Relaxed point defects in MgO (Fm-3m)

Each is one defect in a periodic cell, named by the atoms that it adds and removes. Nearby atoms may have rearranged, and its site needn't be the most stable one. Unless it was free, the lattice is the bulk crystal's, which may come from another functional.

Au in place of one Mg atom (AuMg38O39, charge +3), loosely relaxed in r2SCAN:
78
Lattice="-6.3065 4.2043 6.3065 -6.3065 -6.3065 4.2043 6.3065 4.2043 6.3065" pbc="T T T"
O 0 0 2.02
O -2.088 -2.088 2.082
Mg -2.162 0 2.157
Mg -4.142 -4.147 4.198
O -4.219 -2.102 4.199
Mg -2.104 -2.099 4.194
Mg -4.202 0.005 4.205
O -2.087 -0.001 4.202
O -4.216 2.117 4.216
Mg -2.099 2.1 4.203
O 0.001 2.081 4.201
Mg 2.102 2.1 4.203
Mg 0 0.007 4.287
O -4.216 -4.222 6.286
O -6.305 -2.126 6.283
Mg -4.201 -2.111 6.297
O -2.086 -2.105 6.3
Mg -6.306 -0.088 6.311
O -4.219 -0.003 6.302
Mg -2.104 -0.007 6.308
O 0.001 -0.022 6.325
Mg -4.143 2.042 6.304
O -2.101 2.113 6.307
Mg 0.001 2.102 6.305
O 2.103 2.112 6.307
O -6.306 2.179 6.303
Au -6.303 4.202 6.303
O 0.002 4.202 6.302
Mg 2.016 4.202 6.302
O 4.282 4.202 6.302
Mg -6.305 -4.155 6.361
Mg -2.162 -2.106 8.344
O -8.408 -2.109 8.417
Mg -6.305 -2.108 8.407
O -4.203 -2.109 8.417
Mg -8.406 -0.004 8.403
O -6.305 -0.003 8.383
Mg -4.204 -0.005 8.404
O -2.087 -0.018 8.42
Mg 0.002 0.057 8.354
O -4.217 2.116 8.389
Mg -2.1 2.103 8.405
O 0.001 2.101 8.425
Mg 2.102 2.104 8.404
O -2.102 4.207 8.391
Mg 0.001 4.206 8.402
O 2.103 4.208 8.392
Mg -6.306 2.042 8.454
Mg -4.142 4.204 8.463
Mg 0.001 6.254 10.447
O -10.583 -2.104 10.505
Mg -8.318 -2.104 10.506
O 0.001 -0.08 10.505
O -8.408 -0.014 10.501
Mg -6.306 -0.004 10.503
O -4.204 -0.014 10.502
Mg -2.162 0.057 10.505
O -6.305 2.12 10.484
Mg -4.201 2.105 10.501
O -2.086 2.101 10.506
Mg 0.001 2.188 10.497
O -4.219 4.203 10.507
Mg -2.104 4.209 10.511
O 0.001 4.225 10.526
O -2.088 6.32 10.522
Mg -6.306 2.092 12.523
Mg -8.406 -0.002 12.605
O -6.305 0.018 12.607
Mg -4.205 -0.002 12.606
O -2.088 -0.018 12.593
O -4.218 2.099 12.607
Mg -2.103 2.094 12.603
Mg -4.201 4.198 12.614
O -2.086 4.201 12.608
Mg -2.162 6.245 12.61
Mg -4.142 2.099 14.651
O -4.216 4.187 14.726
O -6.305 2.099 14.789

Au in place of one Mg atom (AuMg38O39, charge -3), relaxed in r2SCAN:
78
Lattice="-6.3065 4.2043 6.3065 -6.3065 -6.3065 4.2043 6.3065 4.2043 6.3065" pbc="T T T"
Mg -2.059 0.004 2.029
O -2.111 -2.103 2.094
O 0.062 0.002 2.486
Mg -4.245 -4.252 4.19
O -4.166 -2.05 4.186
Mg -2.113 -2.081 4.18
Mg -4.196 0.021 4.215
O -2.126 0.013 4.233
O -4.195 2.102 4.199
Mg -2.099 2.095 4.203
O -0.013 2.137 4.247
Mg 2.087 2.101 4.215
Mg 0.001 0.025 4.33
Mg -6.306 -4.27 6.226
O -4.197 -4.211 6.298
O -6.318 -2.102 6.311
Mg -4.2 -2.127 6.284
O -2.125 -2.12 6.275
Mg -6.306 -0.115 6.33
O -4.17 -0.052 6.315
Mg -2.117 -0.025 6.325
O -0.011 0.005 6.31
O -6.248 1.74 6.302
Mg -4.241 2.142 6.307
O -2.079 2.062 6.312
Mg -0.019 2.07 6.326
O 2.035 2.051 6.316
Au 6.117 4.23 6.345
Mg -6.305 2.174 8.343
O -8.385 -2.113 8.365
Mg -6.326 -2.126 8.371
O -4.273 -2.117 8.353
Mg -8.407 -0.005 8.4
O -6.318 -0.043 8.438
Mg -4.219 -0.018 8.405
O -2.111 -0.005 8.407
O -4.197 2.1 8.399
Mg -2.101 2.104 8.408
Mg 2.087 2.115 8.403
O -0.013 2.152 8.364
Mg -4.246 4.208 8.356
O -2.083 4.213 8.438
Mg -0.019 4.226 8.431
O 2.041 4.216 8.448
Mg -2.058 -2.112 8.473
Mg 0.002 -0.075 8.465
O -10.198 -2.112 10.494
Mg -8.325 -2.104 10.505
O -6.348 -2.102 10.504
Mg -4.398 -2.106 10.503
O -2.582 -2.115 10.489
Mg -2.059 -0.071 10.499
O -8.388 0.033 10.496
Mg -6.325 0.029 10.484
O -4.268 0.044 10.493
O 0.061 0.38 10.478
O -6.317 2.086 10.514
Mg -4.2 2.118 10.484
O -2.128 2.132 10.491
Mg 0 2.226 10.476
Mg -2.116 4.224 10.528
O -0.011 4.205 10.491
O -2.11 6.308 10.508
O -4.167 4.215 10.562
Mg 0.003 6.359 10.575
Mg -6.306 2.069 12.5
Mg -8.409 0.002 12.604
O -6.319 -0.04 12.564
Mg -4.218 -0.004 12.592
O -2.113 -0.004 12.607
O -4.17 2.087 12.56
Mg -2.114 2.08 12.584
Mg -4.196 4.186 12.632
O -2.124 4.174 12.624
Mg -2.057 6.373 12.614
O -6.249 2.077 14.359
O -4.196 4.199 14.712
Mg -4.239 2.091 14.752

Au in place of one Mg atom (AuMg38O39, charge -2, atomic moments summing to 0.8 μB), loosely relaxed in r2SCAN:
78
Lattice="-6.3065 4.2043 6.3065 -6.3065 -6.3065 4.2043 6.3065 4.2043 6.3065" pbc="T T T"
O -2.114 -2.102 2.094
Mg -2.081 0.002 2.065
O -0.003 0.004 2.423
Mg -4.239 -4.238 4.196
O -4.188 -2.073 4.19
Mg -2.117 -2.09 4.185
Mg -4.205 0.014 4.214
O -2.133 0.008 4.229
O -4.208 2.104 4.201
Mg -2.105 2.099 4.208
O -0.008 2.129 4.233
Mg 2.088 2.099 4.209
Mg -0.007 0.017 4.302
Mg -6.314 -4.244 6.263
O -4.208 -4.21 6.301
O -6.315 -2.105 6.315
Mg -4.205 -2.119 6.288
O -2.134 -2.114 6.273
Mg -6.314 -0.104 6.321
O -4.188 -0.033 6.312
Mg -2.118 -0.016 6.317
O -0.009 0.01 6.304
O -6.31 1.774 6.308
Mg -4.239 2.132 6.306
O -2.08 2.07 6.311
Mg -0.008 2.082 6.318
O 2.064 2.069 6.311
Au 6.285 4.202 6.302
O -8.387 -2.113 8.374
Mg -6.314 -2.12 8.386
O -4.242 -2.113 8.374
Mg -2.082 -2.108 8.437
Mg -8.411 -0.01 8.403
O -6.315 -0.036 8.433
Mg -4.218 -0.011 8.403
O -2.114 -0.003 8.408
Mg -0.008 -0.04 8.443
Mg -6.314 2.139 8.366
O -4.208 2.101 8.4
Mg -2.105 2.109 8.405
O -0.008 2.134 8.375
Mg 2.089 2.109 8.405
Mg -4.239 4.207 8.372
O -2.08 4.211 8.434
Mg -0.008 4.219 8.422
O 2.064 4.211 8.435
O -10.192 -2.104 10.506
Mg -8.313 -2.104 10.507
O -6.315 -2.104 10.506
Mg -4.32 -2.104 10.506
O -2.445 -2.103 10.507
O -8.386 0.029 10.498
Mg -6.314 0.016 10.49
O -4.242 0.029 10.497
Mg -2.081 -0.034 10.502
O -0.003 0.324 10.501
O -6.315 2.088 10.505
Mg -4.206 2.114 10.491
O -2.134 2.13 10.496
Mg -0.008 2.203 10.487
O -4.187 4.212 10.537
Mg -2.117 4.218 10.52
O -0.008 4.204 10.493
O -2.114 6.309 10.508
Mg -0.008 6.343 10.545
Mg -6.314 2.082 12.507
Mg -8.411 -0.001 12.6
O -6.315 -0.031 12.575
Mg -4.219 -0.001 12.6
O -2.114 -0.006 12.607
O -4.188 2.09 12.578
Mg -2.117 2.086 12.595
Mg -4.206 4.188 12.624
O -2.134 4.173 12.619
Mg -2.081 6.337 12.613
O -6.31 2.095 14.385
Mg -4.239 2.096 14.743
O -4.208 4.201 14.715

Au in place of one Mg atom (AuMg79O80, charge +1, atomic moments summing to 1.9 μB), relaxed in r2SCAN:
160
Lattice="-4.2043 8.4086 8.4086 -8.4086 8.4086 -4.2043 -4.2043 -8.4086 8.4086" pbc="T T T"
O -4.204 4.204 -2.102
Mg -8.41 6.271 -2.068
O -6.317 6.315 -2.111
O -8.409 8.409 -2.018
Au 0 0 0
O -4.212 2.104 -0.001
Mg -2.136 2.137 -0.001
Mg -8.41 4.198 0.008
O -6.31 4.207 -0.001
Mg -4.213 4.211 -0.001
Mg -10.513 6.304 0.007
O -8.41 6.305 0.008
Mg -6.307 6.304 0.007
O -10.512 8.409 0.006
Mg -10.513 10.513 0.007
Mg -8.411 8.408 0.055
Mg -6.307 0 2.102
O -4.21 0 2.1
Mg -2.136 0 2.135
O -10.52 2.094 2.112
Mg -8.402 2.105 2.102
O -6.307 2.103 2.102
Mg -4.211 2.105 2.102
O -2.093 2.094 2.092
Mg -10.509 4.212 2.102
O -8.41 4.202 2.106
Mg -6.307 4.204 2.102
O -4.203 4.202 2.099
O -10.51 6.308 2.104
Mg -8.409 6.302 2.109
O -6.307 6.306 2.102
Mg -10.516 8.409 2.109
O -8.409 8.409 2.111
Mg -6.307 8.409 2.102
O -10.51 10.509 2.104
Mg -8.409 10.515 2.109
Mg -10.509 12.605 2.102
O -2.102 -4.204 4.204
Mg -6.299 -2.107 4.204
O -4.2 -2.101 4.2
O -10.427 0 4.205
Mg -8.354 0 4.207
O -6.298 0 4.204
Mg -4.209 0 4.209
Mg -10.477 2.137 4.205
O -8.401 2.103 4.205
Mg -6.3 2.107 4.204
O -4.2 2.101 4.2
O -10.51 4.212 4.206
Mg -8.401 4.211 4.206
O -6.303 4.207 4.206
Mg -4.203 4.198 4.196
O -2.102 4.204 4.204
Mg -10.507 6.313 4.206
O -8.405 6.308 4.209
Mg -6.307 6.304 4.198
O -4.203 6.305 4.197
O -10.51 8.409 4.206
Mg -8.414 8.409 4.2
O -6.305 8.409 4.199
Mg -10.507 10.504 4.205
O -8.405 10.509 4.208
O -10.51 12.605 4.206
Mg -6.307 -4.196 6.304
O -4.203 -4.196 6.305
Mg -8.402 -2.104 6.308
O -6.305 -2.101 6.306
Mg -4.203 -2.095 6.302
Mg -10.478 0 6.34
O -8.403 0 6.307
Mg -6.3 0 6.311
O -4.203 0 6.306
Mg -12.614 2.137 6.34
O -10.521 2.094 6.297
Mg -8.402 2.104 6.308
O -6.305 2.101 6.306
Mg -4.203 2.095 6.303
O -12.615 4.212 6.308
Mg -10.51 4.212 6.309
O -8.409 4.204 6.306
Mg -6.307 4.196 6.304
O -4.203 4.196 6.305
Mg -12.614 6.313 6.311
O -10.513 6.308 6.307
Mg -8.416 6.304 6.305
O -6.297 6.315 6.316
Mg -4.203 6.272 6.273
O -12.614 8.409 6.307
Mg -10.518 8.409 6.302
O -8.415 8.409 6.306
Mg -6.34 8.409 6.273
Mg -12.614 10.504 6.311
O -10.513 10.509 6.307
Mg -8.416 10.513 6.305
O -12.614 12.605 6.308
Mg -10.51 12.605 6.309
O -4.205 -6.221 8.408
O -6.308 -4.196 8.407
Mg -4.205 -4.147 8.409
O -8.413 -2.101 8.405
Mg -6.311 -2.095 8.408
O -4.205 -2.092 8.409
O -10.513 0 8.414
Mg -8.404 0 8.413
O -6.307 0 8.408
Mg -4.205 0 8.409
O -12.614 2.103 8.416
Mg -10.511 2.105 8.415
O -8.413 2.101 8.405
Mg -6.311 2.095 8.408
O -4.204 2.092 8.409
Mg -4.204 4.147 8.409
Mg -12.614 4.211 8.417
O -10.514 4.202 8.407
Mg -8.417 4.198 8.407
O -6.308 4.196 8.407
O -4.204 6.221 8.409
O -12.617 6.308 8.413
Mg -10.518 6.302 8.409
O -8.416 6.305 8.408
Mg -6.341 6.272 8.408
Mg -12.609 8.409 8.404
O -10.52 8.409 8.408
Mg -8.464 8.409 8.407
O -6.391 8.409 8.408
O -12.617 10.51 8.413
Mg -10.518 10.516 8.409
Mg -6.309 -4.196 10.512
Mg -8.409 -2.107 10.504
O -6.308 -2.101 10.509
O -8.409 0 10.502
Mg -6.302 0 10.504
O -10.511 2.103 10.511
Mg -8.409 2.107 10.504
O -6.308 2.101 10.509
O -12.615 4.207 10.514
Mg -10.511 4.204 10.511
O -8.407 4.207 10.507
Mg -6.309 4.196 10.512
O -14.725 6.315 10.521
Mg -12.606 6.304 10.511
O -10.511 6.306 10.511
Mg -8.415 6.304 10.511
O -6.297 6.315 10.501
Mg -14.682 8.408 10.478
O -12.608 8.409 10.513
Mg -6.305 -2.104 12.606
Mg -8.406 0 12.558
O -6.306 0 12.607
Mg -10.511 2.105 12.606
O -8.408 2.103 12.605
Mg -6.305 2.104 12.606
Mg -12.605 4.198 12.614
O -10.508 4.202 12.615
Mg -8.408 4.211 12.605
Mg -14.681 6.271 12.614
O -12.606 6.305 12.614
O -8.408 0 14.631
O -10.501 2.094 14.724
Mg -8.408 2.137 14.681

Au in place of one Mg atom (AuMg79O80, charge -1), relaxed in r2SCAN:
160
Lattice="-4.2043 8.4086 8.4086 -8.4086 8.4086 -4.2043 -4.2043 -8.4086 8.4086" pbc="T T T"
O -4.204 4.204 -2.102
Mg -8.409 6.315 -2.112
O -6.309 6.308 -2.104
O -8.41 8.409 -1.863
Au -0.002 0 0
O -4.232 2.124 -0.003
Mg -2.093 2.094 -0.001
Mg -8.413 4.204 0.005
O -6.31 4.21 0.001
Mg -4.209 4.206 -0.004
Mg -10.506 6.31 0
O -8.412 6.286 0.027
Mg -6.316 6.311 0
Mg -10.506 10.508 0
Mg -8.413 8.409 0.072
Mg -6.307 0 2.103
O -4.231 0 2.119
Mg -2.094 0.001 2.09
O -10.512 2.102 2.105
Mg -8.409 2.098 2.112
O -6.307 2.106 2.102
Mg -4.204 2.098 2.093
O -2.1 2.101 2.099
Mg -10.516 4.205 2.108
O -8.408 4.2 2.106
Mg -6.306 4.205 2.103
O -4.204 4.2 2.099
O -10.511 6.31 2.107
Mg -8.408 6.295 2.11
O -6.306 6.304 2.102
Mg -10.52 8.409 2.107
O -8.414 8.409 2.115
Mg -6.306 8.409 2.102
O -10.511 10.508 2.107
Mg -8.408 10.522 2.11
Mg -10.515 12.613 2.108
O -2.102 -4.204 4.204
Mg -6.299 -2.113 4.204
O -4.203 -2.101 4.197
O -10.271 0 4.207
Mg -8.336 0 4.209
O -6.293 0 4.211
Mg -4.204 0 4.2
O -2.126 0 4.229
Mg -10.521 2.094 4.205
O -8.381 2.123 4.208
Mg -6.299 2.114 4.204
O -4.203 2.102 4.198
O -10.489 4.233 4.206
Mg -8.404 4.206 4.209
O -6.303 4.209 4.205
Mg -4.2 4.204 4.2
O -2.102 4.205 4.204
Mg -10.499 6.312 4.206
O -8.401 6.308 4.206
Mg -6.297 6.311 4.205
O -4.201 6.286 4.177
O -10.513 8.409 4.199
Mg -8.404 8.409 4.205
O -6.322 8.409 4.179
Mg -10.499 10.506 4.206
O -8.401 10.51 4.206
O -10.489 12.585 4.206
O -12.612 14.472 4.205
Mg -6.301 -4.203 6.312
O -4.203 -4.176 6.285
Mg -8.409 -2.098 6.302
O -6.302 -2.099 6.307
Mg -4.203 -2.096 6.295
Mg -10.523 0 6.298
O -8.384 0 6.33
Mg -6.302 0 6.316
O -4.21 0 6.309
Mg -12.614 2.094 6.296
O -10.513 2.101 6.305
Mg -8.409 2.099 6.302
O -6.302 2.099 6.307
Mg -4.202 2.097 6.295
O -12.614 4.232 6.328
Mg -10.516 4.205 6.302
O -8.408 4.205 6.307
Mg -6.301 4.204 6.312
O -4.203 4.177 6.286
Mg -12.615 6.312 6.318
O -10.515 6.31 6.306
Mg -8.409 6.31 6.312
O -6.304 6.308 6.309
Mg -4.203 6.315 6.317
O -12.608 8.409 6.304
Mg -10.515 8.409 6.297
O -8.434 8.409 6.283
Mg -6.295 8.409 6.315
Mg -12.615 10.506 6.318
O -10.515 10.508 6.307
Mg -8.409 10.508 6.312
O -12.614 12.585 6.328
Mg -10.516 12.613 6.302
O -4.203 -6.063 8.409
O -6.328 -4.176 8.408
Mg -4.204 -4.128 8.409
O -8.416 -2.101 8.408
Mg -6.318 -2.097 8.407
O -4.204 -2.083 8.409
O -10.495 0 8.435
Mg -8.413 0 8.408
O -6.304 0 8.414
Mg -4.204 0 8.409
O -12.616 2.123 8.436
Mg -10.52 2.098 8.408
O -8.416 2.102 8.408
Mg -6.318 2.097 8.407
O -4.204 2.084 8.409
Mg -4.204 4.129 8.409
Mg -12.617 4.206 8.413
O -10.514 4.2 8.409
Mg -8.413 4.203 8.405
O -6.328 4.177 8.408
O -12.614 6.307 8.416
Mg -10.519 6.295 8.409
O -8.436 6.286 8.406
Mg -6.297 6.315 8.408
O -14.691 8.409 8.384
Mg -12.613 8.409 8.413
O -10.524 8.409 8.403
Mg -8.482 8.409 8.405
O -6.547 8.409 8.407
O -12.614 10.51 8.416
Mg -10.519 10.523 8.409
Mg -6.302 -4.203 10.505
Mg -8.409 -2.113 10.503
O -6.306 -2.099 10.507
O -8.403 0 10.498
Mg -6.297 0 10.507
O -10.511 2.106 10.511
Mg -8.409 2.114 10.503
O -6.306 2.099 10.507
O -12.613 4.209 10.515
Mg -10.511 4.205 10.511
O -8.409 4.209 10.508
Mg -6.301 4.204 10.506
O -14.717 6.308 10.514
Mg -12.613 6.311 10.52
O -10.511 6.303 10.511
Mg -8.408 6.311 10.502
O -6.305 6.308 10.508
Mg -14.723 8.409 10.524
O -12.587 8.409 10.495
Mg -8.404 0 12.541
Mg -6.311 -2.098 12.613
Mg -10.501 2.098 12.614
O -8.405 2.123 12.586
Mg -6.311 2.099 12.613
Mg -12.608 4.203 12.617
O -10.507 4.2 12.613
Mg -8.404 4.206 12.609
Mg -14.725 6.315 12.614
O -12.585 6.286 12.617
O -8.405 0 14.476
O -10.508 2.101 14.718
Mg -8.407 2.094 14.726

Au in place of one Mg atom (AuMg79O80, atomic moments summing to 1 μB), loosely relaxed in r2SCAN:
160
Lattice="-4.2043 8.4086 8.4086 -8.4086 8.4086 -4.2043 -4.2043 -8.4086 8.4086" pbc="T T T"
O -4.204 4.204 -2.102
Mg -8.411 6.291 -2.088
O -6.309 6.315 -2.111
O -8.412 8.408 -2.003
Au 0 0 0
O -4.243 2.125 -0.003
Mg -2.145 2.091 -0.001
Mg -8.412 4.205 0.003
O -6.315 4.215 -0.003
Mg -4.213 4.209 -0.002
O -8.412 6.305 0.005
Mg -6.308 6.311 -0.001
Mg -8.415 8.408 0.037
Mg -6.306 0 2.102
O -4.239 0 2.12
Mg -2.147 0 2.086
O -10.51 2.095 2.11
Mg -8.397 2.104 2.106
O -6.306 2.11 2.102
Mg -4.216 2.104 2.099
O -2.103 2.095 2.094
Mg -10.508 4.205 2.106
O -8.408 4.206 2.102
Mg -6.306 4.21 2.102
O -4.205 4.206 2.102
O -10.512 6.307 2.103
Mg -8.41 6.303 2.105
O -6.306 6.309 2.102
Mg -10.516 8.408 2.101
O -8.411 8.409 2.106
Mg -6.306 8.409 2.102
O -10.512 10.51 2.103
Mg -8.41 10.514 2.105
Mg -10.508 12.613 2.106
O -2.102 -4.204 4.204
Mg -6.292 -2.115 4.207
O -4.201 -2.106 4.202
Mg -2.105 -2.1 4.204
O -10.253 0 4.206
Mg -8.314 0 4.209
O -6.288 0 4.211
Mg -4.209 0 4.206
O -2.114 0 4.204
Mg -10.468 2.091 4.205
O -8.37 2.125 4.207
Mg -6.293 2.116 4.207
O -4.201 2.106 4.202
Mg -2.105 2.1 4.204
O -10.503 4.207 4.204
Mg -8.4 4.209 4.206
O -6.298 4.215 4.207
Mg -4.2 4.205 4.201
O -2.102 4.204 4.204
Mg -10.508 6.306 4.203
O -8.407 6.307 4.204
Mg -6.305 6.311 4.206
O -4.201 6.305 4.199
O -10.516 8.409 4.196
Mg -8.412 8.409 4.201
O -6.308 8.409 4.202
Mg -10.508 10.511 4.203
O -8.407 10.511 4.204
O -10.503 12.611 4.204
Mg -6.306 -4.207 6.311
O -4.202 -4.199 6.303
Mg -8.397 -2.103 6.306
O -6.299 -2.105 6.311
Mg -4.203 -2.101 6.303
Mg -10.469 0 6.294
O -8.372 0 6.331
Mg -6.293 0 6.318
O -4.202 0.001 6.308
Mg -12.615 2.118 6.32
O -10.513 2.094 6.298
Mg -8.397 2.103 6.306
O -6.299 2.105 6.311
Mg -4.203 2.102 6.303
O -12.616 4.209 6.31
Mg -10.512 4.202 6.302
O -8.409 4.204 6.306
Mg -6.305 4.207 6.311
O -4.201 4.2 6.303
Mg -12.614 6.307 6.31
O -10.519 6.303 6.302
Mg -8.42 6.306 6.306
O -6.304 6.315 6.315
Mg -4.202 6.291 6.293
O -12.615 8.408 6.305
Mg -10.524 8.409 6.295
O -8.446 8.409 6.282
Mg -6.347 8.409 6.319
Mg -12.614 10.51 6.31
O -10.519 10.514 6.302
Mg -8.42 10.512 6.306
O -12.616 12.608 6.31
Mg -10.512 12.616 6.302
O -4.205 -6.2 8.408
O -6.314 -4.202 8.409
Mg -4.205 -4.165 8.408
O -8.41 -2.102 8.409
Mg -6.309 -2.102 8.41
O -4.204 -2.096 8.409
O -10.509 0 8.411
Mg -8.405 0 8.412
O -6.301 0 8.416
Mg -4.204 0 8.409
O -12.617 2.104 8.414
Mg -10.512 2.097 8.407
O -8.41 2.102 8.409
Mg -6.309 2.103 8.41
O -4.204 2.097 8.408
Mg -12.617 4.204 8.412
O -10.519 4.194 8.406
Mg -8.417 4.2 8.407
O -6.314 4.202 8.408
Mg -4.204 4.165 8.409
O -4.204 6.2 8.409
Mg -14.713 6.309 8.409
O -12.616 6.303 8.41
Mg -10.525 6.293 8.406
O -8.447 6.284 8.406
Mg -6.349 6.318 8.408
O -14.703 8.409 8.409
Mg -12.608 8.409 8.407
O -10.529 8.409 8.401
Mg -8.503 8.409 8.404
O -6.564 8.409 8.406
Mg -14.713 10.509 8.409
O -12.616 10.515 8.41
Mg -10.525 10.524 8.406
Mg -6.309 -4.204 10.507
Mg -8.408 -2.105 10.508
O -6.306 -2.102 10.51
O -8.406 0 10.507
Mg -6.301 0 10.512
O -10.511 2.099 10.51
Mg -8.408 2.105 10.508
O -6.305 2.102 10.51
O -12.612 4.202 10.511
Mg -10.51 4.198 10.511
O -8.409 4.202 10.51
Mg -6.309 4.204 10.507
O -14.714 6.313 10.519
Mg -12.601 6.305 10.514
O -10.511 6.299 10.511
Mg -8.42 6.305 10.507
O -6.307 6.313 10.502
Mg -14.67 8.408 10.526
O -12.578 8.409 10.492
Mg -8.402 0 12.576
Mg -10.509 2.098 12.614
O -8.405 2.104 12.607
Mg -12.604 4.2 12.615
O -10.502 4.194 12.616
Mg -8.405 4.204 12.61
Mg -14.672 6.318 12.614
O -12.574 6.283 12.616
O -8.405 0 14.615
O -10.508 2.094 14.723
Mg -8.406 2.118 14.701

Au in place of one Mg atom (AuMg79O80, charge +2, atomic moments summing to 0.9 μB), relaxed in r2SCAN:
160
Lattice="-4.2043 8.4086 8.4086 -8.4086 8.4086 -4.2043 -4.2043 -8.4086 8.4086" pbc="T T T"
O -8.409 8.409 -2.158
O -4.204 4.204 -2.102
Mg -8.409 6.258 -2.053
O -6.318 6.322 -2.118
Au 0 0 0
O -4.225 2.106 -0.001
Mg -2.176 2.13 -0.001
Mg -8.411 4.198 0.009
O -6.316 4.213 -0.005
Mg -4.218 4.213 -0.001
O -8.411 6.324 -0.005
Mg -6.302 6.305 0.005
O -10.495 8.409 -0.008
Mg -8.41 8.409 0.078
Mg -6.306 0 2.102
O -4.22 0 2.101
Mg -2.174 0 2.13
O -10.522 2.088 2.118
Mg -8.392 2.109 2.099
O -6.306 2.108 2.102
Mg -4.221 2.109 2.106
O -2.091 2.087 2.086
Mg -10.504 4.212 2.102
O -8.411 4.206 2.105
Mg -6.306 4.209 2.102
O -4.202 4.207 2.099
O -10.509 6.307 2.103
Mg -8.409 6.303 2.113
O -6.306 6.312 2.102
Mg -10.517 8.409 2.114
O -8.407 8.408 2.117
Mg -6.306 8.409 2.102
O -10.509 10.511 2.103
Mg -8.409 10.514 2.113
Mg -10.504 12.606 2.102
O -2.102 -4.204 4.204
Mg -6.293 -2.111 4.206
O -4.197 -2.104 4.203
Mg -2.109 -2.105 4.211
O -10.388 0 4.203
Mg -8.322 0 4.206
O -6.287 0 4.206
Mg -4.21 0 4.212
Mg -10.437 2.13 4.205
O -8.388 2.106 4.205
Mg -6.293 2.111 4.206
O -4.197 2.104 4.203
Mg -2.109 2.105 4.211
O -10.524 4.194 4.205
Mg -8.395 4.213 4.206
O -6.297 4.213 4.209
Mg -4.202 4.198 4.195
O -2.102 4.204 4.204
Mg -10.509 6.315 4.205
O -8.407 6.307 4.211
Mg -6.311 6.305 4.199
O -4.202 6.324 4.209
O -10.514 8.409 4.207
Mg -8.423 8.409 4.202
O -6.292 8.409 4.218
Mg -10.509 10.502 4.205
O -8.407 10.51 4.211
O -10.524 12.623 4.205
Mg -6.309 -4.199 6.305
O -4.201 -4.212 6.322
Mg -8.389 -2.107 6.309
O -6.297 -2.106 6.309
Mg -4.201 -2.094 6.304
Mg -10.438 0 6.332
O -8.388 0 6.307
Mg -6.291 0 6.313
O -4.198 0 6.303
O -10.523 2.086 6.291
Mg -8.389 2.107 6.309
O -6.297 2.106 6.309
Mg -4.201 2.094 6.304
O -12.616 4.197 6.291
Mg -10.508 4.209 6.308
O -8.409 4.204 6.306
Mg -6.309 4.2 6.305
O -4.201 4.212 6.322
Mg -12.616 6.315 6.309
O -10.52 6.302 6.304
Mg -8.428 6.302 6.304
O -6.294 6.322 6.322
Mg -4.203 6.258 6.258
O -12.62 8.409 6.309
Mg -10.527 8.409 6.3
O -8.429 8.409 6.305
Mg -6.379 8.409 6.281
Mg -12.616 10.502 6.309
O -10.52 10.515 6.304
Mg -8.428 10.516 6.304
O -12.616 12.621 6.291
Mg -10.508 12.608 6.308
Mg -12.614 2.151 6.355
O -4.204 -6.363 8.408
O -6.293 -4.215 8.407
Mg -4.205 -4.127 8.409
O -8.41 -2.102 8.402
Mg -6.308 -2.094 8.408
O -4.204 -2.091 8.409
O -10.525 0 8.395
Mg -8.394 0 8.411
O -6.304 0 8.406
Mg -4.204 0 8.408
O -12.615 2.085 8.403
Mg -10.507 2.103 8.414
O -8.41 2.102 8.402
Mg -6.308 2.094 8.408
O -4.204 2.091 8.408
Mg -4.204 4.127 8.409
Mg -12.615 4.21 8.418
O -10.521 4.195 8.404
Mg -8.422 4.196 8.408
O -6.293 4.215 8.407
Mg -14.709 6.304 8.402
O -12.62 6.304 8.41
Mg -10.524 6.298 8.406
O -8.429 6.303 8.408
Mg -6.38 6.279 8.408
O -4.204 6.363 8.409
Mg -12.607 8.409 8.401
O -10.53 8.409 8.407
Mg -8.495 8.409 8.406
O -6.429 8.409 8.41
Mg -14.709 10.513 8.402
O -12.62 10.513 8.41
Mg -10.524 10.519 8.407
Mg -6.313 -4.197 10.511
Mg -8.408 -2.105 10.5
O -6.309 -2.102 10.51
O -8.41 0 10.495
Mg -6.3 0 10.498
O -10.511 2.096 10.511
Mg -8.408 2.106 10.5
O -6.308 2.102 10.51
O -12.615 4.202 10.514
Mg -10.511 4.2 10.511
O -8.406 4.202 10.508
Mg -6.313 4.197 10.511
O -14.726 6.321 10.527
Mg -12.596 6.3 10.507
O -10.511 6.301 10.511
Mg -8.425 6.3 10.514
O -6.295 6.321 10.495
Mg -14.643 8.408 10.482
O -12.597 8.408 10.511
Mg -8.407 0 12.535
O -6.322 0 12.621
Mg -10.515 2.103 12.608
O -8.406 2.085 12.618
Mg -12.599 4.196 12.614
O -10.501 4.195 12.617
Mg -8.406 4.21 12.604
Mg -14.642 6.279 12.613
O -12.592 6.303 12.614
O -10.499 2.086 14.731
Mg -8.408 2.151 14.666
O -8.408 0 14.771
